Relaxed structures from a DFT study of the aqueous cleavage of the Si-O bond of Si(OH)2-O in the ring Si(OH)2O(SiH2O)2 (a cluster model of strained SiO2) by HF; 3 further explicit waters

They can include metastable forms and fragments. Learned potentials proposed many of the starting structures.

The reactants' complex (1 F, 13 H, 8 O and 3 Si atoms, singlet), relaxed in B3LYP-D4 in a continuum of water:
25
pbc="F F F"
O 1.225 -1.028 0.553
Si 0.75 -0.187 -0.744
O 1.179 1.374 -0.709
O -0.891 -0.353 -0.91
Si -1.859 -0.774 -2.189
O -0.857 -1.334 -3.372
Si 0.785 -1.479 -3.487
O 1.399 -0.854 -2.09
F -0.014 2.981 1.006
O -0.416 1.467 2.771
O 1.994 0.184 2.851
O -2.051 -0.367 1.711
H 1.541 -0.579 1.376
H 0.744 2.002 -0.079
H -2.581 0.415 -2.678
H -2.776 -1.843 -1.756
H 1.269 -0.696 -4.638
H 1.15 -2.904 -3.594
H -0.214 2.298 1.835
H -1.053 0.779 2.422
H 0.443 0.994 2.906
H 2.208 -0.414 3.586
H 2.752 0.786 2.779
H -1.753 -0.4 0.779
H -2.973 -0.07 1.671

The products' complex (1 F, 13 H, 8 O and 3 Si atoms, singlet), relaxed in B3LYP-D4 in a continuum of water:
25
pbc="F F F"
O 0.389 0.236 2.094
Si 0.885 1.532 1.257
O 2.015 1.198 0.146
O -0.41 2.291 0.66
Si -1.564 2.416 -0.501
O -1.308 1.297 -1.663
Si -0.333 0.419 -2.648
O 0.86 -0.319 -1.781
F 1.586 2.571 2.261
O 0.152 -2.407 -0.315
O -1.825 -1.101 0.991
O 1.74 -2.011 1.903
H 0.968 -0.588 2.093
H 1.73 0.622 -0.609
H -2.881 2.161 0.112
H -1.476 3.769 -1.085
H 0.341 1.325 -3.599
H -1.181 -0.589 -3.318
H -0.087 -3.241 -0.748
H 1.3 -2.302 1.07
H 0.622 -1.153 -1.278
H -2.351 -1.582 1.647
H -1.173 -0.585 1.512
H 2.674 -1.893 1.672
H -0.672 -2.068 0.126

An intermediate (1 F, 13 H, 8 O and 3 Si atoms, singlet), relaxed in B3LYP-D4 in a continuum of water:
25
pbc="F F F"
O -0.012 1.032 1.534
Si -0.961 0.837 0.155
O -1.821 -0.579 -0.172
O -1.086 2.115 -0.907
Si -0.309 2.851 -2.135
O 0.778 1.766 -2.746
Si 1.082 0.244 -2.181
O 0.459 0.116 -0.671
F -2.329 1.439 1.032
O 1.396 -1.944 0.594
O -0.897 -3.052 0.533
O 1.75 -0.644 2.748
H -0.514 1.44 2.256
H -2.733 -0.533 0.152
H -1.278 3.217 -3.188
H 0.421 4.041 -1.651
H 2.543 0.031 -2.12
H 0.453 -0.731 -3.1
H 0.538 -2.511 0.658
H 1.119 0.037 2.4
H 1.082 -1.122 0.071
H -1.282 -3.285 1.392
H -1.324 -2.195 0.274
H 1.329 -1.007 3.544
H 1.597 -1.565 1.53
